Relaxed point defects in LuLaSe3 (Pnma)

Each is one defect in a periodic cell, named by the atoms that it adds and removes. Nearby atoms may have rearranged, and its site needn't be the most stable one. Unless it was free, the lattice is the bulk crystal's, which may come from another functional.

La in place of one Se atom (La13Lu12Se35, charge +1, atomic moments summing to 0.9 μB), loosely relaxed in r2SCAN+rVV10:
60
Lattice="0 0 10.8336 11.2494 0 0 0 12.4508 0" pbc="T T T"
La 9.04 5.208 0.003
La 2.168 3.249 0.226
La 2.167 11.272 0.229
Se 6.903 3.074 0.587
Se 6.869 7.267 0.585
Se 6.907 11.449 0.587
Se 10.743 3.095 1.486
Se 10.788 7.26 1.458
Se 10.742 11.429 1.487
Lu 5.576 5.189 2
Lu 5.574 9.348 1.999
Lu 5.588 1.039 2.079
Se 2.609 1.044 2.29
Se 2.608 5.274 2.255
Se 2.599 9.264 2.256
Se 8.273 1.041 3.238
Se 8.222 5.166 3.174
Se 8.216 9.351 3.173
Lu 11.157 1.036 3.445
Lu 11.117 5.217 3.382
Lu 11.108 9.312 3.38
Se 5.154 3.123 3.9
Se 5.157 7.263 3.878
Se 5.16 11.403 3.904
Se 1.197 3.172 4.802
Se 1.2 7.263 4.826
Se 1.194 11.351 4.802
La 3.407 1.029 5.294
La 3.421 5.227 5.336
La 3.415 9.286 5.333
La 7.81 3.105 5.429
La 7.765 7.262 5.396
La 7.819 11.424 5.425
Se 9.943 5.28 5.97
Se 9.935 9.249 5.968
Se 10.115 1.04 6.14
Se 6.058 1.033 6.913
Se 6.086 5.18 6.896
Se 6.085 9.351 6.891
Lu 11.197 3.369 7.36
Lu 11.201 11.155 7.357
Se 3.04 3.245 7.546
Lu 0.089 7.266 7.458
Se 3.037 11.282 7.532
Se 3.038 7.261 7.616
Se 8.669 3.119 8.597
Se 8.633 7.259 8.596
Se 8.672 11.412 8.598
Lu 5.78 3.129 8.821
Lu 5.73 7.266 8.807
Lu 5.786 11.387 8.823
La 1.939 1.032 8.858
Se 0.477 5.235 9.355
Se 0.485 9.302 9.355
Se 4.417 5.163 10.238
Se 4.409 9.37 10.236
Se 4.417 1.036 10.292
La 9.092 1.041 10.832
La 2.231 7.263 10.761
La 9.045 9.324 10.83

La in place of one Se atom (La13Lu12Se35, charge +3), loosely relaxed in r2SCAN+rVV10:
60
Lattice="0 0 10.8336 11.2494 0 0 0 12.4508 0" pbc="T T T"
Se 6.952 3.1 0.568
Se 6.922 7.261 0.6
Se 6.954 11.418 0.562
Se 10.96 2.927 1.52
Se 10.819 7.262 1.496
Se 10.962 11.606 1.52
Lu 5.84 1.032 2.011
Lu 5.574 5.154 1.993
Lu 5.569 9.373 1.991
Se 2.611 4.978 2.18
Se 2.614 9.508 2.178
La 2.561 1.067 2.611
Se 8.178 1.038 3.222
Se 8.226 5.096 3.157
Se 8.235 9.425 3.152
Lu 11.192 5.13 3.347
Lu 11.194 9.396 3.342
Lu 10.757 1.04 3.628
Se 4.971 2.927 3.876
Se 5.133 7.26 3.854
Se 4.968 11.592 3.87
Se 1.269 7.258 4.693
Se 1.26 2.918 4.791
Se 1.263 11.619 4.772
La 7.852 7.263 5.337
La 7.726 3.13 5.444
La 3.412 5.198 5.367
La 3.407 9.325 5.358
La 7.728 11.394 5.436
La 3.466 1.036 5.926
Se 10.039 5.173 5.919
Se 10.053 9.352 5.916
Se 9.797 1.033 6.169
Se 6.09 5.197 6.849
Se 6.088 9.322 6.841
Se 6.129 1.031 7.157
Lu 0.12 7.261 7.324
Lu 11.23 3.127 7.374
Lu 0 11.398 7.369
Se 3.02 7.266 7.587
Se 3.082 3.3 7.706
Se 3.084 11.227 7.708
Se 8.658 3.22 8.586
Se 8.654 7.269 8.555
Se 8.667 11.311 8.582
Lu 5.788 7.259 8.789
Lu 5.759 3.203 8.873
Lu 5.77 11.297 8.863
Se 0.536 1.038 9.172
Se 0.429 5.249 9.274
Se 0.436 9.272 9.277
Se 4.443 5.259 10.252
Se 4.44 9.266 10.251
La 2.148 3.251 10.541
Se 4.156 1.039 10.647
La 2.148 11.27 10.551
La 9.143 1.039 10.712
La 9.079 5.221 10.828
La 2.23 7.257 10.815
La 9.08 9.306 10.824

La in place of one Se atom (La13Lu12Se35, charge +5), loosely relaxed in r2SCAN+rVV10:
60
Lattice="0 0 10.8336 11.2494 0 0 0 12.4508 0" pbc="T T T"
Se 3.959 1.154 0.159
Se 6.894 11.408 0.516
Se 6.932 3.034 0.564
Se 6.912 7.247 0.588
Se 11.019 2.909 1.53
Se 10.807 7.214 1.461
Se 10.849 11.488 1.493
Lu 5.643 5.173 1.975
Lu 5.554 9.32 2.003
Lu 5.928 0.916 2.089
Se 2.615 5.071 2.15
Se 2.605 9.333 2.182
La 2.594 2.271 2.579
Se 8.242 5.076 3.132
Se 8.216 9.381 3.137
Se 8.258 1.056 3.23
Lu 11.201 9.323 3.319
Lu 11.095 5.178 3.364
Lu 10.833 0.897 3.594
Se 5.07 2.973 3.919
Se 5.14 7.213 3.867
Se 5.011 11.517 3.882
Se 1.253 7.202 4.715
Se 1.332 11.561 4.721
Se 1.209 2.941 4.935
La 7.85 7.254 5.33
La 3.402 9.286 5.364
La 7.765 11.342 5.415
La 7.785 3.122 5.458
La 3.446 5.252 5.458
La 3.504 0.89 5.899
Se 10.002 5.168 5.937
Se 10.068 9.36 5.897
Se 9.834 0.984 6.131
Se 6.086 9.288 6.812
Se 6.118 5.188 6.854
Se 6.143 1.009 7.154
Lu 0.076 7.294 7.309
Lu 11.104 3.101 7.416
Lu 0.048 11.375 7.379
Se 3.169 3.198 7.633
Se 3.008 7.278 7.617
Se 3.074 11.248 7.782
Se 8.636 7.275 8.548
Se 8.619 3.184 8.58
Se 8.682 11.294 8.563
Lu 5.783 3.222 8.838
Lu 5.782 7.255 8.778
Lu 5.809 11.217 8.778
Se 0.534 1.03 9.204
Se 0.355 5.284 9.212
Se 0.444 9.291 9.284
Se 4.448 5.247 10.239
Se 4.436 9.276 10.247
La 2.108 3.362 10.274
La 9.112 0.992 10.696
La 2.145 11.238 10.706
La 9.041 5.213 10.814
La 2.21 7.284 10.753
La 9.074 9.292 10.823

La in place of one Se atom (La13Lu12Se35, charge -1), relaxed in r2SCAN+rVV10:
60
Lattice="0 0 10.8336 11.2494 0 0 0 12.4508 0" pbc="T T T"
La 9.033 5.207 0.013
La 9.031 9.325 0.007
La 2.118 3.204 0.124
La 2.079 11.318 0.094
Se 6.934 3.085 0.596
Se 6.855 7.268 0.589
Se 6.925 11.439 0.593
Se 10.734 3.116 1.515
Se 10.774 7.262 1.486
Se 10.724 11.409 1.527
Lu 5.548 5.168 1.99
Lu 5.538 9.364 1.984
Lu 5.574 1.042 2.068
Se 2.599 5.238 2.234
Se 2.591 9.303 2.225
Se 2.59 1.038 2.257
Se 8.267 1.04 3.239
Se 8.219 5.18 3.186
Se 8.213 9.337 3.185
Lu 11.155 1.041 3.438
Lu 11.133 5.2 3.393
Lu 11.116 9.323 3.394
Se 5.163 3.121 3.904
Se 5.162 7.264 3.868
Se 5.169 11.41 3.903
Se 1.196 3.149 4.833
Se 1.208 7.265 4.818
Se 1.187 11.375 4.829
La 3.404 1.033 5.303
La 3.419 5.219 5.321
La 3.409 9.302 5.311
La 7.826 3.105 5.434
La 7.794 7.262 5.415
La 7.832 11.419 5.439
Se 9.969 5.247 5.991
Se 9.957 9.286 5.996
Se 10.086 1.038 6.127
Se 6.06 1.034 6.907
Se 6.09 5.189 6.886
Se 6.087 9.346 6.885
Lu 11.211 3.294 7.432
Lu 0.094 7.262 7.445
Lu 11.233 11.222 7.445
Se 3.08 3.282 7.546
Se 3.061 11.244 7.522
Se 3.045 7.26 7.596
Se 8.644 3.135 8.596
Se 8.622 7.262 8.601
Se 8.646 11.396 8.597
Lu 5.775 3.129 8.832
Lu 5.722 7.265 8.804
Lu 5.775 11.391 8.833
La 2.036 1.03 8.873
Se 0.454 5.258 9.348
Se 0.451 9.256 9.351
Se 4.407 5.174 10.233
Se 4.393 9.366 10.225
Se 4.484 1.048 10.311
La 9.173 1.042 10.791
La 2.205 7.257 10.767

La in place of one Se atom (La13Lu12Se35, charge +2, atomic moments summing to 1.4 μB), loosely relaxed in r2SCAN+rVV10:
60
Lattice="0 0 10.8336 11.2494 0 0 0 12.4508 0" pbc="T T T"
La 2.185 3.267 0.258
La 2.18 11.255 0.263
Se 6.907 3.076 0.585
Se 6.874 7.265 0.586
Se 6.908 11.446 0.583
Se 10.747 3.099 1.48
Se 10.79 7.265 1.458
Se 10.746 11.429 1.485
Lu 5.589 5.193 2
Lu 5.592 9.341 2
Lu 5.615 1.038 2.067
Se 2.606 1.038 2.286
Se 2.607 5.291 2.263
Se 2.604 9.238 2.266
Se 8.27 1.04 3.238
Se 8.222 5.169 3.169
Se 8.22 9.354 3.171
Lu 11.151 1.04 3.44
Lu 11.112 5.219 3.384
Lu 11.108 9.312 3.384
Se 5.152 3.119 3.896
Se 5.154 7.263 3.883
Se 5.153 11.408 3.898
Se 1.203 3.172 4.801
Se 1.2 7.264 4.831
Se 1.201 11.357 4.8
La 3.407 1.035 5.277
La 3.421 5.233 5.342
La 3.414 9.286 5.338
La 7.808 3.109 5.424
La 7.763 7.259 5.392
La 7.81 11.417 5.424
Se 9.936 5.278 5.971
Se 9.931 9.248 5.972
Se 10.11 1.038 6.135
Se 6.05 1.037 6.905
Se 6.081 5.178 6.896
Se 6.082 9.348 6.891
Lu 11.186 3.37 7.355
Lu 11.19 11.154 7.354
Lu 0.08 7.262 7.461
Se 3.03 11.28 7.543
Se 3.025 3.253 7.562
Se 3.035 7.259 7.62
Se 8.663 3.116 8.595
Se 8.631 7.267 8.592
Se 8.667 11.417 8.596
La 1.935 1.031 8.843
Lu 5.779 3.131 8.821
Lu 5.729 7.266 8.808
Lu 5.783 11.387 8.819
Se 0.484 5.223 9.359
Se 0.485 9.305 9.357
Se 4.415 5.168 10.238
Se 4.41 9.366 10.238
Se 4.412 1.035 10.292
La 9.099 1.037 10.827
La 9.047 5.211 10.826
La 2.232 7.263 10.757
La 9.049 9.32 10.824

La in place of one Se atom (La13Lu12Se35, charge +4, atomic moments summing to 0.6 μB), loosely relaxed in r2SCAN+rVV10:
60
Lattice="0 0 10.8336 11.2494 0 0 0 12.4508 0" pbc="T T T"
Se 4.047 1.102 0.018
Se 6.918 11.395 0.519
Se 6.94 3.054 0.562
Se 6.912 7.246 0.592
Se 10.977 2.906 1.541
Se 10.811 7.22 1.473
Se 10.852 11.491 1.483
Lu 5.621 5.162 1.994
Lu 5.554 9.328 2.002
Lu 5.933 0.932 2.056
Se 2.63 4.981 2.192
Se 2.6 9.345 2.174
La 2.628 2.004 2.589
Se 8.243 5.091 3.146
Se 8.217 9.394 3.148
Se 8.24 1.046 3.244
Lu 11.2 9.336 3.325
Lu 11.123 5.15 3.371
Lu 10.819 0.933 3.582
Se 5.1 2.977 3.913
Se 5.139 7.23 3.874
Se 4.998 11.536 3.852
Se 1.256 7.214 4.716
Se 1.322 11.585 4.697
Se 1.183 2.965 4.911
La 7.849 7.264 5.336
La 3.434 5.216 5.421
La 3.399 9.306 5.36
La 7.755 11.364 5.428
La 7.785 3.125 5.469
La 3.485 0.985 5.848
Se 9.998 5.185 5.945
Se 10.066 9.365 5.902
Se 9.841 1 6.137
Se 6.079 9.306 6.82
Se 6.109 5.193 6.859
Se 6.129 1.018 7.154
Lu 0.088 7.288 7.317
Lu 11.161 3.131 7.416
Lu 0.055 11.386 7.363
Se 3.012 7.272 7.604
Se 3.118 3.23 7.666
Se 3.061 11.266 7.736
Se 8.632 7.275 8.547
Se 8.63 3.195 8.58
Se 8.678 11.296 8.561
Lu 5.756 3.219 8.846
Lu 5.772 7.258 8.782
Lu 5.783 11.243 8.796
Se 0.525 1.024 9.207
Se 0.376 5.286 9.235
Se 0.444 9.281 9.289
Se 4.444 5.253 10.25
Se 4.429 9.277 10.247
La 2.105 3.32 10.404
La 9.117 1.003 10.687
La 2.144 11.239 10.669
La 9.055 5.211 10.822
La 2.217 7.259 10.788
La 9.074 9.288 10.819

Lu in place of one Se atom (La12Lu13Se35, charge +3), loosely relaxed in r2SCAN+rVV10:
60
Lattice="0 0 10.8336 11.2494 0 0 0 12.4508 0" pbc="T T T"
La 2.257 7.262 0.027
La 9.047 5.271 0.094
La 9.055 9.252 0.091
La 8.999 1.036 0.278
Se 6.86 3.085 0.607
Se 6.812 7.262 0.592
Se 6.865 11.429 0.605
Se 10.806 3.13 1.438
Se 10.811 11.405 1.441
Se 10.836 7.257 1.521
Lu 5.459 1.03 1.987
Lu 5.509 5.191 2.024
Lu 5.509 9.334 2.023
Se 2.609 1.03 2.2
Se 2.608 5.14 2.235
Se 2.609 9.381 2.242
Se 8.238 5.234 3.146
Se 8.244 9.291 3.147
Lu 0.016 1.046 3.258
Se 8.417 1.037 3.311
Lu 11.188 5.19 3.404
Lu 11.19 9.332 3.398
Se 5.148 3.07 3.923
Se 5.149 7.266 3.925
Se 5.151 11.451 3.934
Se 1.132 3.019 4.847
Se 1.27 7.26 4.802
Se 1.105 11.521 4.85
La 7.837 3.229 5.266
La 7.856 11.3 5.264
La 3.387 1.037 5.414
La 3.422 5.202 5.378
La 7.825 7.266 5.433
La 3.42 9.326 5.385
Se 10.026 5.238 5.989
Se 10.036 9.278 5.991
Se 6.254 1.032 6.943
Se 6.081 5.186 6.863
Se 6.085 9.341 6.869
Lu 0.257 3.356 7.438
Lu 0.113 7.258 7.438
Lu 0.25 11.172 7.438
Se 3.043 3.118 7.638
Se 3.015 7.265 7.632
Se 3.039 11.406 7.64
Lu 8.896 1.048 7.783
Se 8.627 3.454 8.6
Se 8.652 7.265 8.632
Se 8.643 11.092 8.605
Lu 5.679 3.161 8.814
Lu 5.723 7.262 8.786
Lu 5.677 11.363 8.816
Se 0.201 1.043 9.052
Se 0.496 5.232 9.393
Se 0.497 9.293 9.39
Se 4.345 1.037 10.191
Se 4.389 5.181 10.238
Se 4.387 9.345 10.239
La 2.22 3.127 10.822
La 2.221 11.39 10.826

Lu in place of one Se atom (La12Lu13Se35, charge +5), loosely relaxed in r2SCAN+rVV10:
60
Lattice="0 0 10.8336 11.2494 0 0 0 12.4508 0" pbc="T T T"
La 9.044 5.212 0.005
Se 6.79 3.045 0.5
Se 6.858 11.513 0.536
Se 6.908 7.272 0.594
Se 3.616 0.899 0.732
Se 10.81 3.083 1.484
Se 10.795 7.306 1.459
Se 11.127 11.616 1.578
Lu 5.541 5.193 2.008
Lu 5.64 9.33 1.961
Lu 5.883 1.131 2.188
Se 2.608 5.195 2.193
Se 2.622 9.275 2.155
Lu 2.587 11.794 2.681
Se 8.217 5.147 3.127
Se 8.248 9.479 3.11
Se 8.303 1.018 3.204
Lu 11.198 5.21 3.337
Lu 11.086 9.315 3.375
Lu 10.922 1.197 3.55
Se 5.083 3.075 3.941
Se 5.145 7.311 3.884
Se 5.003 11.522 3.928
Se 1.333 3.031 4.761
Se 1.249 7.314 4.753
Se 1.245 11.593 4.922
La 7.859 7.272 5.31
La 7.796 3.174 5.409
La 3.413 5.232 5.389
La 7.802 11.42 5.438
La 3.442 9.254 5.511
La 3.527 1.199 5.807
Se 10.041 5.174 5.916
Se 10.003 9.371 5.945
Se 9.881 1.08 6.097
Se 6.109 5.261 6.813
Se 6.14 9.317 6.832
Se 6.154 1.061 7.125
Lu 0.054 7.231 7.332
Lu 0.054 3.143 7.389
Lu 11.122 11.437 7.428
Se 3.015 7.234 7.637
Se 3.208 11.399 7.642
Se 3.093 3.2 7.814
Se 8.68 3.217 8.575
Se 8.633 7.268 8.567
Se 8.642 11.369 8.583
Lu 5.816 3.331 8.733
Lu 5.784 7.262 8.789
Lu 5.83 11.25 8.766
Se 0.51 1.047 9.232
Se 0.359 9.251 9.226
Se 0.42 5.225 9.285
Se 4.437 5.246 10.244
Se 4.442 9.287 10.222
La 2.125 11.189 10.273
La 9.084 1.08 10.73
La 2.118 3.288 10.743
La 2.207 7.208 10.722
La 9.034 9.316 10.812

Lu in place of one Se atom (La12Lu13Se35, charge +4, atomic moments summing to 0.4 μB), relaxed in r2SCAN+rVV10:
60
Lattice="0 0 10.8336 11.2494 0 0 0 12.4508 0" pbc="T T T"
La 9.042 5.28 0.093
La 2.264 7.261 0.051
La 9.043 9.25 0.089
La 9.01 1.037 0.303
Se 6.875 3.08 0.615
Se 6.81 7.262 0.591
Se 6.874 11.441 0.611
Se 10.809 3.129 1.421
Se 10.814 11.402 1.423
Se 10.828 7.267 1.514
Lu 5.451 1.037 1.975
Lu 5.506 5.2 2.02
Lu 5.509 9.329 2.022
Se 2.635 1.03 2.192
Se 2.604 5.128 2.248
Se 2.604 9.386 2.25
Se 8.236 5.253 3.135
Se 8.24 9.274 3.135
Lu 0.066 1.046 3.213
Se 8.473 1.038 3.39
Lu 11.183 5.202 3.402
Lu 11.188 9.33 3.404
Se 5.127 3.075 3.91
Se 5.148 7.263 3.927
Se 5.128 11.449 3.915
Se 1.263 7.261 4.807
Se 1.091 3.003 4.861
Se 1.079 11.538 4.863
La 7.785 3.279 5.23
La 7.792 11.246 5.228
La 3.384 1.038 5.422
La 3.42 5.206 5.384
La 7.821 7.261 5.439
La 3.418 9.32 5.387
Se 10.019 5.235 5.996
Se 10.023 9.282 5.996
Se 6.277 1.034 6.93
Se 6.078 5.187 6.874
Se 6.078 9.338 6.876
Lu 0.113 7.261 7.444
Lu 0.29 3.414 7.464
Lu 0.282 11.111 7.465
Se 3.051 3.119 7.644
Se 3.014 7.26 7.636
Se 3.047 11.402 7.643
Lu 8.927 1.041 7.707
Se 8.644 3.408 8.602
Se 8.648 7.265 8.63
Se 8.649 11.127 8.602
Lu 5.673 3.164 8.823
Lu 5.716 7.263 8.792
Lu 5.67 11.36 8.822
Se 0.186 1.04 8.979
Se 0.498 5.253 9.42
Se 0.498 9.269 9.42
Se 4.346 1.038 10.176
Se 4.393 5.181 10.24
Se 4.393 9.346 10.242
La 2.231 3.141 10.829
La 2.233 11.381 10.829
